Relaxed structures from a DFT study of interstitial Ni at the Si core of the basal 90° Shockley partial in SiC (P63mc)

They can include metastable forms and reference structures, such as a clean host or a free molecule. Learned potentials proposed many of the starting structures, and made any amorphous part.

The defect in the dipole's cell (C448NiSi448), relaxed in r2SCAN:
897
Lattice="19.5527 -20.1928 -1.5565 17.7566 20.1928 1.5522 0 0 12.3107" pbc="T T T"
Si 8.975 -2.387 -0.186
C 8.893 -5.506 -0.064
C 17.577 -17.969 0.007
Si 19.371 -17.343 0.005
C 19.455 -15.45 -0.001
Si 15.934 -14.804 0
Si 21.244 -14.821 -0.006
C 15.968 -12.913 -0.006
C 21.285 -12.918 -0.011
Si 14.203 -12.286 -0.004
Si 19.512 -12.288 -0.008
Si 24.856 -12.302 -0.021
C 14.204 -10.411 -0.009
C 19.523 -10.395 -0.011
C 24.87 -10.389 -0.017
Si 12.429 -9.797 -0.012
Si 17.743 -9.769 -0.01
Si 28.438 -9.755 -0.018
Si 23.088 -9.749 -0.015
C 12.412 -7.922 -0.02
C 17.722 -7.875 -0.013
C 23.081 -7.837 -0.016
C 28.45 -7.823 -0.011
Si 8.886 -7.356 -0.036
Si 14.17 -7.287 -0.014
Si 19.491 -7.24 -0.015
Si 24.864 -7.189 -0.016
Si 30.247 -7.206 -0.015
C 14.127 -5.41 -0.014
C 19.436 -5.349 -0.018
C 24.835 -5.278 -0.016
C 30.277 -5.289 -0.015
Si 10.646 -4.889 -0.022
Si 5.417 -4.812 -0.02
Si 15.869 -4.751 -0.014
Si 21.202 -4.702 -0.023
Si 32.1 -4.693 -0.003
Si 26.628 -4.612 0.023
C 10.653 -3.058 -0.013
C 5.5 -2.926 -0.017
C 15.761 -2.86 -0.012
C 21.08 -2.808 -0.035
C 32.185 -2.787 0.001
Si 13.979 -2.256 -0.006
Si 3.802 -2.237 0.016
Si 19.253 -2.196 -0.025
Si 24.64 -2.11 -0.012
Si 30.391 -2.109 -0.003
C 13.773 -0.368 0.017
C 36.022 -0.305 0.025
C 30.637 -0.218 -0.004
Si 0.509 0.323 0.03
C 26.567 -2.681 0.081
C 4.065 -0.344 0.079
Si 5.938 0.246 0.126
Si 11.983 0.229 0.065
Si 27.141 0.539 0.339
Si 9.403 0.205 1.2
C 8.077 -3.028 1.362
Si 25.02 0.538 1.378
C 8.965 2.097 1.412
C 20.237 -17.98 1.544
C 22.122 -15.463 1.534
C 16.801 -15.442 1.539
Si 18.581 -14.813 1.536
Si 23.922 -14.846 1.523
C 13.321 -12.901 1.536
C 18.622 -12.916 1.531
C 23.956 -12.932 1.521
Si 16.853 -12.29 1.532
Si 22.181 -12.29 1.526
C 11.55 -10.417 1.528
C 16.859 -10.405 1.528
C 22.195 -10.388 1.525
C 27.544 -10.403 1.52
Si 9.774 -9.812 1.524
Si 15.084 -9.783 1.528
Si 20.411 -9.76 1.527
Si 25.766 -9.745 1.522
C 9.767 -7.947 1.511
C 15.062 -7.899 1.524
C 20.395 -7.858 1.525
C 25.77 -7.82 1.523
Si 11.53 -7.329 1.525
Si 16.823 -7.26 1.525
Si 22.172 -7.218 1.522
Si 27.559 -7.177 1.534
C 6.263 -5.457 1.516
C 11.509 -5.468 1.526
C 16.768 -5.374 1.524
C 22.123 -5.322 1.52
C 27.568 -5.252 1.547
Si 8.034 -4.878 1.457
Si 13.24 -4.79 1.524
Si 18.52 -4.727 1.519
Si 23.902 -4.663 1.52
Si 29.402 -4.659 1.54
C 2.904 -2.871 1.546
C 13.163 -2.899 1.534
C 18.392 -2.834 1.51
C 23.783 -2.771 1.518
Si 6.379 -2.357 1.528
Si 11.393 -2.312 1.521
Si 16.594 -2.217 1.525
Si 21.926 -2.166 1.508
Si 33.148 -2.182 1.539
C 16.372 -0.331 1.542
C 21.637 -0.288 1.485
C 33.347 -0.287 1.548
Si 19.855 0.331 1.509
C 14.371 2.178 1.541
C 19.704 2.225 1.523
C 24.885 2.395 1.532
Si 5.184 2.801 1.547
Si 10.748 2.759 1.511
Si 16.141 2.823 1.533
Si 21.447 2.872 1.517
C 5.25 4.702 1.537
C 10.685 4.661 1.527
C 16.061 4.713 1.533
C 21.385 4.756 1.529
Si 7.057 5.313 1.508
Si 12.466 5.316 1.534
Si 17.831 5.357 1.532
Si 23.134 5.416 1.534
C 7.079 7.235 1.525
C 12.443 7.226 1.537
C 17.797 7.252 1.536
C 23.114 7.291 1.538
Si 10.655 7.855 1.535
Si 16.013 7.869 1.538
Si 21.338 7.892 1.537
Si 26.651 7.912 1.549
C 10.661 9.772 1.54
C 16.012 9.762 1.542
C 21.331 9.768 1.539
C 26.646 9.773 1.538
Si 14.236 10.398 1.543
Si 19.561 10.397 1.542
Si 24.869 10.381 1.538
C 24.869 12.249 1.534
C 14.265 12.303 1.549
C 19.58 12.286 1.546
Si 16.053 12.926 1.549
Si 21.354 12.899 1.543
C 21.4 14.78 1.546
C 29.472 -2.758 1.554
Si 27.667 -2.084 1.598
C 11.151 -0.422 1.587
C 1.358 -0.316 1.564
Si 3.161 0.305 1.576
Si 14.556 0.285 1.572
Si 35.16 0.333 1.554
Si 29.874 0.389 1.595
C 3.358 2.197 1.558
C 30.07 2.274 1.581
Si 31.846 2.881 1.566
Si 26.638 3.005 1.592
C 31.915 4.767 1.557
C 26.652 4.854 1.57
Si 28.422 5.442 1.564
C 28.425 7.31 1.552
C 16.116 14.819 1.556
Si 17.909 15.448 1.555
C 18.028 17.345 1.564
Si 16.282 17.992 1.567
C 28.093 -0.226 1.722
C 6.75 -0.521 1.761
C 8.28 -0.526 2.473
Si 8.811 -2.358 2.905
C 24.257 -0.238 2.931
Si 8.885 -7.343 3.045
C 8.882 -5.482 3.019
Si 10.62 -4.834 3.047
C 21.034 -2.814 3.027
Si 19.23 -2.196 3.046
Si 24.673 -2.087 3.044
C 19.011 -0.312 3.047
Si 22.471 0.362 3.008
Si 7.941 2.722 2.972
C 7.954 4.645 3.025
C 17.579 -17.969 3.081
Si 19.37 -17.342 3.08
C 19.454 -15.449 3.074
Si 15.938 -14.803 3.078
Si 21.243 -14.82 3.07
C 15.97 -12.913 3.073
C 21.284 -12.917 3.066
Si 14.206 -12.287 3.073
Si 19.511 -12.289 3.068
Si 24.858 -12.304 3.057
C 14.206 -10.413 3.068
C 19.521 -10.396 3.065
C 24.872 -10.39 3.061
Si 12.432 -9.801 3.065
Si 17.741 -9.771 3.066
Si 28.439 -9.757 3.061
Si 23.09 -9.747 3.062
C 12.418 -7.932 3.058
C 17.719 -7.878 3.064
C 23.086 -7.833 3.061
C 28.455 -7.83 3.069
Si 14.172 -7.288 3.061
Si 19.487 -7.243 3.063
Si 24.873 -7.182 3.061
Si 30.256 -7.223 3.068
C 14.131 -5.41 3.059
C 19.427 -5.354 3.059
C 24.851 -5.262 3.06
C 30.301 -5.322 3.072
Si 5.417 -4.818 3.066
Si 15.87 -4.749 3.062
Si 21.189 -4.707 3.052
Si 32.12 -4.712 3.076
Si 26.658 -4.584 3.091
C 5.505 -2.94 3.074
C 10.576 -2.939 3.053
C 15.761 -2.855 3.065
C 32.241 -2.814 3.079
C 26.653 -2.617 3.129
Si 3.796 -2.247 3.085
Si 13.972 -2.249 3.077
Si 30.48 -2.153 3.083
C 13.689 -0.367 3.131
C 3.981 -0.348 3.117
C 30.74 -0.262 3.11
C 36.016 -0.305 3.093
Si 5.771 0.243 3.149
Si 0.515 0.321 3.105
Si 17.221 0.313 3.069
Si 32.529 0.35 3.1
C 6.07 2.134 3.07
C 11.656 2.12 3.082
C 17.054 2.206 3.069
C 32.695 2.24 3.102
C 22.322 2.256 3.059
C 27.491 2.376 3.137
Si 2.491 2.833 3.099
Si 13.445 2.783 3.083
Si 18.806 2.848 3.062
Si 29.252 2.936 3.118
Si 34.477 2.86 3.096
Si 24.032 2.963 3.068
C 13.373 4.681 3.075
C 18.732 4.734 3.069
C 24.013 4.824 3.083
C 29.29 4.809 3.103
Si 9.758 5.282 3.062
Si 15.152 5.335 3.075
Si 20.491 5.381 3.068
Si 31.058 5.411 3.097
Si 25.773 5.452 3.104
C 9.759 7.21 3.073
C 15.122 7.238 3.077
C 20.46 7.267 3.075
C 25.766 7.315 3.091
Si 7.98 7.868 3.067
Si 13.334 7.858 3.078
Si 18.681 7.88 3.076
Si 23.99 7.906 3.081
Si 29.31 7.911 3.088
C 13.338 9.762 3.081
C 18.675 9.766 3.08
C 23.984 9.771 3.078
Si 11.561 10.414 3.078
Si 16.903 10.398 3.082
Si 22.213 10.392 3.079
C 11.584 12.331 3.079
C 16.929 12.295 3.087
C 22.222 12.271 3.08
Si 13.381 12.944 3.084
Si 18.709 12.917 3.086
Si 23.995 12.868 3.073
C 13.436 14.843 3.087
C 18.768 14.806 3.091
Si 20.551 15.428 3.088
Si 15.243 15.463 3.092
C 15.357 17.363 3.096
Si 18.929 17.979 3.103
Si 11.813 0.219 3.182
Si 27.326 0.522 3.329
Si 8.341 0.215 4.293
Si 25.099 0.509 4.391
C 8.062 -3.008 4.495
C 23.691 -2.789 4.515
C 21.626 -0.283 4.548
C 8.794 2.084 4.502
C 20.237 -17.977 4.617
Si 22.042 -17.356 4.617
C 22.122 -15.46 4.607
C 16.806 -15.44 4.617
Si 18.585 -14.811 4.614
Si 23.921 -14.843 4.598
C 13.324 -12.897 4.614
C 18.623 -12.915 4.609
C 23.956 -12.931 4.596
Si 16.855 -12.288 4.61
Si 22.181 -12.289 4.603
C 11.551 -10.416 4.605
C 16.859 -10.403 4.606
C 22.195 -10.386 4.602
C 27.544 -10.403 4.597
Si 9.775 -9.812 4.599
Si 15.084 -9.781 4.605
Si 20.41 -9.761 4.603
Si 25.767 -9.741 4.6
C 9.768 -7.948 4.583
C 15.061 -7.896 4.602
C 20.392 -7.861 4.601
C 25.774 -7.813 4.601
Si 11.529 -7.326 4.588
Si 16.822 -7.26 4.602
Si 22.169 -7.222 4.599
Si 27.564 -7.169 4.608
C 6.263 -5.463 4.598
C 11.508 -5.462 4.58
C 16.767 -5.374 4.601
C 22.114 -5.33 4.594
C 27.582 -5.239 4.618
Si 8.025 -4.869 4.556
Si 13.247 -4.801 4.599
Si 18.518 -4.727 4.598
Si 23.888 -4.672 4.583
Si 29.425 -4.665 4.616
C 2.905 -2.865 4.625
C 13.178 -2.921 4.606
C 18.394 -2.833 4.594
C 29.561 -2.771 4.615
Si 11.413 -2.365 4.622
Si 6.383 -2.298 4.61
Si 16.596 -2.217 4.604
Si 21.865 -2.165 4.552
Si 33.171 -2.188 4.626
C 16.387 -0.33 4.611
C 33.379 -0.293 4.633
Si 14.582 0.287 4.632
Si 19.844 0.336 4.579
Si 35.173 0.331 4.633
C 3.372 2.191 4.641
C 14.387 2.18 4.616
C 19.695 2.228 4.6
C 24.913 2.361 4.597
Si 10.679 2.686 4.595
Si 5.204 2.786 4.63
Si 16.149 2.826 4.61
Si 21.435 2.882 4.594
Si 31.859 2.885 4.644
C 10.652 4.621 4.607
C 5.257 4.692 4.617
C 16.065 4.715 4.612
C 21.38 4.762 4.607
C 31.922 4.77 4.636
Si 7.064 5.299 4.587
Si 12.449 5.296 4.611
Si 17.833 5.359 4.61
Si 23.13 5.422 4.62
Si 28.425 5.441 4.64
C 7.082 7.228 4.603
C 12.436 7.215 4.615
C 17.798 7.253 4.614
C 23.112 7.294 4.622
C 28.426 7.31 4.628
Si 10.654 7.856 4.612
Si 16.014 7.87 4.616
Si 21.337 7.893 4.616
Si 26.651 7.911 4.628
C 10.663 9.772 4.617
C 16.012 9.763 4.619
C 21.329 9.769 4.617
C 26.645 9.771 4.616
Si 14.236 10.4 4.62
Si 19.56 10.397 4.619
Si 24.871 10.383 4.616
C 14.263 12.305 4.624
C 19.578 12.286 4.624
C 24.871 12.253 4.612
Si 16.052 12.927 4.625
Si 21.353 12.898 4.621
C 16.114 14.821 4.63
C 21.398 14.779 4.624
Si 17.908 15.45 4.631
C 18.025 17.348 4.639
Si 16.277 17.991 4.64
Si 27.797 -2.07 4.655
C 6.598 -0.401 4.69
C 1.372 -0.317 4.652
Si 3.188 0.3 4.674
Si 29.962 0.39 4.679
C 30.09 2.279 4.656
Si 26.651 2.997 4.666
C 26.656 4.849 4.65
C 11.02 -0.535 4.831
C 28.21 -0.189 4.796
C 9.481 -0.555 5.511
Si 8.976 -2.387 5.969
Ni 25.973 -0.908 6.013
C 24.141 -0.192 6.008
Si 21.247 -14.82 6.148
C 21.286 -12.916 6.143
Si 14.208 -12.28 6.15
Si 19.513 -12.288 6.146
Si 24.856 -12.301 6.134
C 14.205 -10.406 6.145
C 19.522 -10.396 6.143
C 24.871 -10.388 6.138
Si 12.43 -9.795 6.143
Si 17.742 -9.769 6.144
Si 28.44 -9.756 6.138
Si 23.091 -9.744 6.14
C 12.412 -7.921 6.136
C 17.719 -7.876 6.141
C 23.088 -7.828 6.138
C 28.457 -7.828 6.144
Si 8.886 -7.355 6.12
Si 14.17 -7.287 6.141
Si 19.488 -7.243 6.14
Si 24.876 -7.167 6.137
Si 30.257 -7.221 6.149
C 8.893 -5.506 6.092
C 14.128 -5.409 6.142
C 19.429 -5.352 6.137
C 24.855 -5.233 6.131
Si 10.646 -4.889 6.134
Si 5.416 -4.812 6.135
Si 15.87 -4.751 6.141
Si 21.191 -4.708 6.132
C 10.653 -3.058 6.142
C 5.499 -2.926 6.138
C 15.765 -2.859 6.145
C 21.056 -2.808 6.122
Si 19.237 -2.195 6.133
Si 24.277 -2.091 6.088
C 19.026 -0.309 6.137
Si 22.427 0.398 6.076
C 11.682 2.122 6.138
C 22.311 2.275 6.132
Si 7.952 2.726 6.09
Si 13.457 2.795 6.147
Si 18.807 2.846 6.145
Si 24.045 2.937 6.135
C 7.957 4.649 6.125
C 18.731 4.733 6.15
Si 9.758 5.286 6.142
Si 15.155 5.339 6.15
C 9.76 7.213 6.15
Si 7.98 7.869 6.145
C 17.591 -17.967 6.16
Si 19.379 -17.341 6.159
C 19.459 -15.447 6.153
Si 15.944 -14.798 6.156
C 15.973 -12.908 6.151
C 30.306 -5.319 6.158
Si 32.126 -4.712 6.159
Si 26.683 -4.545 6.159
C 32.254 -2.815 6.17
C 26.918 -2.639 6.205
Si 13.982 -2.255 6.151
Si 3.801 -2.237 6.17
Si 30.494 -2.154 6.181
C 13.775 -0.367 6.175
C 4.063 -0.344 6.233
C 30.786 -0.263 6.202
C 36.028 -0.306 6.168
Si 11.983 0.229 6.221
Si 0.512 0.323 6.179
Si 17.218 0.313 6.154
Si 32.566 0.349 6.186
C 6.101 2.144 6.186
C 17.052 2.206 6.152
C 32.709 2.241 6.181
C 27.518 2.391 6.222
Si 29.277 2.949 6.196
Si 34.487 2.862 6.175
C 13.377 4.688 6.15
C 24.019 4.805 6.158
C 29.299 4.817 6.18
Si 20.491 5.379 6.151
Si 25.776 5.444 6.183
Si 31.066 5.418 6.174
C 15.124 7.239 6.154
C 20.46 7.266 6.155
C 25.766 7.31 6.169
Si 13.335 7.858 6.153
Si 18.681 7.88 6.155
Si 23.992 7.905 6.161
Si 29.311 7.913 6.164
C 13.34 9.761 6.157
C 18.675 9.766 6.158
C 23.985 9.77 6.156
Si 11.563 10.41 6.158
Si 16.902 10.398 6.16
Si 22.213 10.391 6.157
C 11.589 12.323 6.164
C 16.927 12.295 6.164
C 22.222 12.27 6.158
Si 13.384 12.939 6.166
Si 18.708 12.918 6.163
Si 23.996 12.865 6.153
C 13.445 14.836 6.172
C 18.767 14.808 6.168
Si 20.551 15.43 6.166
Si 15.249 15.46 6.173
C 15.371 17.357 6.18
Si 18.93 17.98 6.183
Si 5.937 0.246 6.281
Si 27.489 0.558 6.423
Si 9.403 0.205 7.355
C 8.076 -3.028 7.517
Si 25.051 0.492 7.523
Si 8.034 -4.877 7.612
C 8.964 2.097 7.567
C 20.24 -17.978 7.701
C 22.123 -15.461 7.689
C 16.812 -15.433 7.695
Si 18.589 -14.808 7.691
Si 23.922 -14.845 7.679
C 13.327 -12.886 7.69
C 18.626 -12.912 7.686
C 23.956 -12.932 7.676
Si 16.858 -12.284 7.687
Si 22.181 -12.289 7.681
C 11.55 -10.415 7.683
C 16.861 -10.401 7.683
C 22.195 -10.386 7.679
C 27.544 -10.401 7.676
Si 9.774 -9.81 7.679
Si 15.084 -9.781 7.684
Si 20.41 -9.76 7.681
Si 25.767 -9.741 7.675
C 9.767 -7.946 7.666
C 15.062 -7.897 7.68
C 20.392 -7.861 7.678
C 25.773 -7.813 7.675
Si 11.531 -7.329 7.68
Si 16.823 -7.26 7.681
Si 22.169 -7.222 7.676
Si 27.564 -7.169 7.682
C 6.263 -5.456 7.671
C 11.509 -5.467 7.682
C 16.768 -5.374 7.68
C 22.116 -5.329 7.671
C 27.582 -5.247 7.69
Si 13.241 -4.79 7.68
Si 18.52 -4.727 7.677
Si 23.89 -4.674 7.669
Si 29.422 -4.653 7.701
C 2.904 -2.871 7.702
C 13.164 -2.899 7.69
C 18.397 -2.833 7.676
C 23.711 -2.785 7.685
C 29.558 -2.759 7.736
Si 6.378 -2.357 7.682
Si 11.394 -2.312 7.677
Si 16.596 -2.217 7.686
Si 21.881 -2.166 7.678
Si 33.174 -2.184 7.716
C 11.151 -0.422 7.743
C 1.356 -0.316 7.719
C 16.374 -0.331 7.703
C 21.671 -0.281 7.651
C 33.418 -0.291 7.713
Si 3.161 0.305 7.731
Si 14.556 0.284 7.73
Si 19.868 0.336 7.675
Si 35.197 0.332 7.712
C 3.358 2.197 7.713
C 14.371 2.178 7.698
C 19.707 2.226 7.683
C 24.936 2.342 7.668
C 30.105 2.29 7.738
Si 5.184 2.801 7.702
Si 10.748 2.759 7.667
Si 16.141 2.823 7.692
Si 21.447 2.878 7.68
Si 31.875 2.892 7.723
C 5.25 4.702 7.692
C 10.685 4.662 7.683
C 16.061 4.713 7.69
C 21.385 4.758 7.691
C 26.662 4.84 7.729
C 31.928 4.777 7.713
Si 7.057 5.313 7.663
Si 12.466 5.316 7.69
Si 17.83 5.358 7.689
Si 23.138 5.407 7.699
Si 28.426 5.452 7.712
C 7.079 7.236 7.681
C 12.444 7.226 7.693
C 17.796 7.252 7.693
C 23.115 7.285 7.699
C 28.425 7.316 7.703
Si 10.656 7.856 7.691
Si 16.012 7.869 7.694
Si 21.339 7.89 7.695
Si 26.65 7.914 7.704
C 10.663 9.772 7.697
C 16.012 9.763 7.698
C 21.331 9.766 7.695
C 26.645 9.774 7.694
Si 14.235 10.398 7.699
Si 19.561 10.397 7.697
Si 24.87 10.383 7.694
C 24.869 12.25 7.69
C 14.264 12.303 7.706
C 19.579 12.286 7.701
Si 16.052 12.926 7.705
Si 21.353 12.899 7.698
C 16.115 14.819 7.712
C 21.398 14.78 7.701
Si 17.909 15.448 7.71
C 18.028 17.344 7.719
Si 16.283 17.99 7.722
Si 27.782 -2.059 7.77
Si 30.017 0.391 7.759
Si 26.674 2.983 7.756
C 6.748 -0.521 7.916
C 28.25 -0.193 7.947
C 8.279 -0.526 8.628
Si 8.811 -2.357 9.06
C 24.388 -0.237 9.124
Si 7.941 2.722 9.127
C 17.583 -17.965 9.242
Si 19.373 -17.34 9.239
C 19.456 -15.447 9.231
Si 15.952 -14.785 9.234
Si 21.244 -14.819 9.226
C 15.978 -12.9 9.228
C 21.285 -12.916 9.221
Si 14.209 -12.282 9.23
Si 19.513 -12.287 9.225
Si 24.858 -12.303 9.212
C 14.207 -10.409 9.225
C 19.522 -10.395 9.222
C 24.872 -10.389 9.215
Si 12.432 -9.801 9.222
Si 17.742 -9.769 9.223
Si 28.438 -9.753 9.217
Si 23.089 -9.748 9.218
C 12.418 -7.932 9.214
C 17.72 -7.876 9.22
C 23.082 -7.836 9.215
C 28.452 -7.822 9.225
Si 8.885 -7.342 9.2
Si 14.173 -7.288 9.217
Si 19.489 -7.242 9.218
Si 24.867 -7.186 9.213
Si 30.25 -7.207 9.235
C 8.882 -5.482 9.174
C 14.131 -5.411 9.215
C 19.431 -5.353 9.215
C 24.841 -5.272 9.206
Si 5.417 -4.818 9.221
Si 10.62 -4.834 9.202
Si 15.87 -4.749 9.219
Si 21.195 -4.707 9.212
Si 32.116 -4.702 9.243
Si 26.642 -4.603 9.212
C 5.505 -2.94 9.23
C 10.576 -2.939 9.207
C 15.761 -2.856 9.223
C 21.053 -2.813 9.214
C 26.598 -2.671 9.201
Si 3.796 -2.246 9.241
Si 13.972 -2.249 9.233
Si 19.241 -2.198 9.217
Si 24.693 -2.112 9.16
C 19.027 -0.314 9.208
Si 17.229 0.312 9.227
Si 22.531 0.365 9.174
C 6.07 2.134 9.225
C 11.655 2.12 9.237
C 17.057 2.205 9.226
C 22.348 2.25 9.21
Si 13.444 2.783 9.238
Si 18.81 2.847 9.221
Si 24.075 2.913 9.228
C 7.954 4.646 9.181
C 13.372 4.681 9.23
C 18.732 4.733 9.226
C 24.03 4.788 9.237
C 29.303 4.85 9.25
Si 9.757 5.282 9.218
Si 15.151 5.336 9.231
Si 20.491 5.379 9.228
Si 31.074 5.433 9.249
C 9.759 7.211 9.228
C 15.122 7.238 9.233
C 20.459 7.265 9.232
C 25.768 7.309 9.245
Si 7.98 7.87 9.223
Si 13.334 7.859 9.234
Si 18.681 7.88 9.232
Si 23.993 7.905 9.236
Si 29.311 7.913 9.243
C 13.338 9.763 9.239
C 18.676 9.765 9.235
C 23.985 9.77 9.233
Si 11.561 10.414 9.239
Si 16.903 10.398 9.238
Si 22.214 10.391 9.234
C 11.586 12.331 9.249
C 16.928 12.295 9.243
C 22.222 12.27 9.236
Si 13.383 12.941 9.248
Si 18.708 12.917 9.242
Si 23.995 12.868 9.228
C 18.767 14.806 9.247
Si 20.551 15.428 9.243
C 30.288 -5.293 9.252
C 32.236 -2.809 9.264
Si 30.475 -2.114 9.267
C 13.687 -0.367 9.287
C 3.979 -0.347 9.273
C 36.029 -0.304 9.262
C 30.87 -0.248 9.257
Si 5.77 0.243 9.305
Si 11.812 0.219 9.337
Si 0.522 0.322 9.267
Si 32.605 0.358 9.257
C 32.725 2.254 9.259
C 27.537 2.384 9.311
Si 2.493 2.834 9.256
Si 34.497 2.87 9.251
Si 29.289 2.999 9.269
Si 25.78 5.443 9.258
C 13.442 14.838 9.258
Si 15.249 15.46 9.255
C 15.374 17.356 9.265
Si 18.929 17.979 9.26
Si 27.904 0.579 9.621
Si 8.34 0.215 10.448
C 9.767 -7.949 10.739
Si 11.529 -7.327 10.744
C 11.507 -5.462 10.735
C 22.128 -5.319 10.749
Si 8.025 -4.869 10.711
Si 23.909 -4.661 10.745
C 8.062 -3.008 10.65
C 23.812 -2.759 10.722
Si 21.943 -2.168 10.734
C 21.673 -0.289 10.704
Si 19.871 0.33 10.735
Si 25.103 0.389 10.721
Si 29.985 0.539 10.69
C 8.794 2.084 10.657
Si 7.064 5.3 10.743
C 20.235 -17.977 10.777
Si 22.041 -17.356 10.774
C 22.121 -15.46 10.764
C 16.805 -15.438 10.774
Si 18.584 -14.811 10.771
Si 23.921 -14.844 10.754
C 13.321 -12.897 10.769
C 18.624 -12.914 10.765
C 23.956 -12.931 10.752
Si 16.857 -12.285 10.768
Si 22.181 -12.29 10.758
C 11.55 -10.417 10.761
C 16.86 -10.401 10.764
C 22.194 -10.389 10.757
C 27.543 -10.402 10.752
Si 9.774 -9.812 10.754
Si 15.084 -9.78 10.763
Si 20.411 -9.759 10.759
Si 25.765 -9.744 10.754
C 15.062 -7.896 10.759
C 20.396 -7.857 10.757
C 25.768 -7.819 10.755
Si 16.823 -7.26 10.759
Si 22.174 -7.217 10.754
Si 27.554 -7.169 10.763
C 6.263 -5.463 10.753
C 16.768 -5.374 10.758
C 27.546 -5.235 10.773
Si 13.246 -4.801 10.754
Si 18.522 -4.727 10.755
Si 29.357 -4.603 10.77
C 2.908 -2.865 10.782
C 13.177 -2.921 10.761
C 18.396 -2.835 10.755
C 29.36 -2.629 10.778
Si 11.412 -2.365 10.777
Si 6.383 -2.298 10.765
Si 16.598 -2.218 10.761
Si 33.162 -2.178 10.792
Si 27.384 -2.061 10.817
C 6.597 -0.401 10.845
C 1.374 -0.316 10.814
C 16.387 -0.332 10.764
C 33.386 -0.285 10.813
Si 3.189 0.3 10.832
Si 14.582 0.286 10.786
Si 35.178 0.336 10.803
C 3.372 2.192 10.798
C 14.387 2.18 10.77
C 19.709 2.223 10.753
C 24.952 2.285 10.766
C 30.147 2.392 10.805
Si 10.678 2.686 10.75
Si 5.205 2.787 10.787
Si 16.149 2.826 10.765
Si 21.452 2.868 10.751
Si 31.898 2.933 10.797
Si 26.664 2.979 10.825
C 10.652 4.621 10.762
C 5.257 4.692 10.772
C 16.065 4.715 10.767
C 21.386 4.753 10.761
C 26.656 4.837 10.803
C 31.943 4.805 10.788
Si 12.448 5.297 10.767
Si 17.832 5.359 10.765
Si 23.136 5.412 10.766
Si 28.423 5.444 10.796
C 7.082 7.228 10.758
C 12.435 7.216 10.77
C 17.797 7.252 10.77
C 23.114 7.288 10.771
C 28.425 7.312 10.784
Si 10.653 7.856 10.768
Si 16.013 7.87 10.771
Si 21.338 7.891 10.77
Si 26.651 7.912 10.782
C 10.661 9.773 10.774
C 16.012 9.763 10.775
C 21.331 9.767 10.772
C 26.645 9.772 10.77
Si 14.236 10.4 10.777
Si 19.561 10.396 10.775
Si 24.871 10.385 10.77
C 14.265 12.305 10.785
C 19.579 12.286 10.779
C 24.871 12.254 10.766
Si 16.053 12.926 10.784
Si 21.353 12.898 10.776
C 16.116 14.819 10.792
C 21.398 14.779 10.779
Si 17.91 15.449 10.789
C 18.03 17.347 10.8
Si 16.284 17.992 10.805
C 26.876 -0.23 10.932
C 11.019 -0.535 10.986
C 9.48 -0.555 11.667
C 24.209 -0.257 12.216
Si 7.952 2.726 12.246
C 19.027 -0.312 12.281
Si 17.22 0.311 12.303
Si 22.462 0.355 12.255
Si 32.496 0.365 12.323
C 6.101 2.144 12.341
C 11.682 2.121 12.292
C 17.055 2.204 12.304
C 22.329 2.25 12.285
C 32.699 2.251 12.337
Si 13.456 2.795 12.301
Si 18.81 2.844 12.296
Si 24.049 2.938 12.287
Si 34.482 2.863 12.333
C 7.957 4.649 12.28
C 13.377 4.688 12.305
C 18.732 4.731 12.302
C 24.019 4.807 12.301
C 29.287 4.812 12.337
Si 9.758 5.285 12.297
Si 15.154 5.339 12.305
Si 20.492 5.376 12.302
Si 25.775 5.447 12.331
Si 31.06 5.416 12.328
C 9.759 7.212 12.305
C 15.123 7.24 12.309
C 20.461 7.264 12.308
C 25.766 7.312 12.322
Si 7.98 7.869 12.3
Si 13.334 7.858 12.308
Si 18.682 7.879 12.309
Si 23.992 7.905 12.311
Si 29.309 7.912 12.322
C 13.338 9.762 12.313
C 18.676 9.765 12.313
C 23.985 9.771 12.309
Si 11.561 10.413 12.314
Si 16.904 10.397 12.315
Si 22.214 10.391 12.311
C 11.586 12.329 12.321
C 16.93 12.294 12.321
C 22.222 12.27 12.313
Si 13.383 12.943 12.325
Si 18.71 12.917 12.319
Si 23.996 12.865 12.308
C 13.439 14.841 12.334
C 18.769 14.807 12.325
Si 20.552 15.43 12.322
Si 15.246 15.462 12.331
C 15.366 17.36 12.343
Si 18.933 17.98 12.341
C 27.496 2.356 12.379
Si 29.26 2.939 12.351
